Relaxed crystal structures

Zr5Sb3N (P63/mcm), relaxed in r2SCAN:
{"group": "P6_3/mcm", "cell": {"a": 8.368, "c": 5.848}, "sites": [["Zr", "4d", "1/3", "2/3", 0], ["Zr", "6g", 0.2192, 0, 0.25], ["Sb", "6g", 0.5966, 0, 0.25], ["N", "2b", 0, 0, 0]]}

Zr5O2N (C2/c), relaxed in r2SCAN:
{"group": "C2/c", "cell": {"a": 10.95, "b": 5.625, "c": 8.357, "beta": 110.89}, "sites": [["Zr", "4e", 0, 0.1672, 0.25], ["Zr", "8f", 0.0981, 0.3249, 0.9452], ["Zr", "8f", 0.2026, 0.163, 0.6482], ["O", "8f", 0.1005, 0.4988, 0.19], ["N", "4a", 0, 0, 0]]}
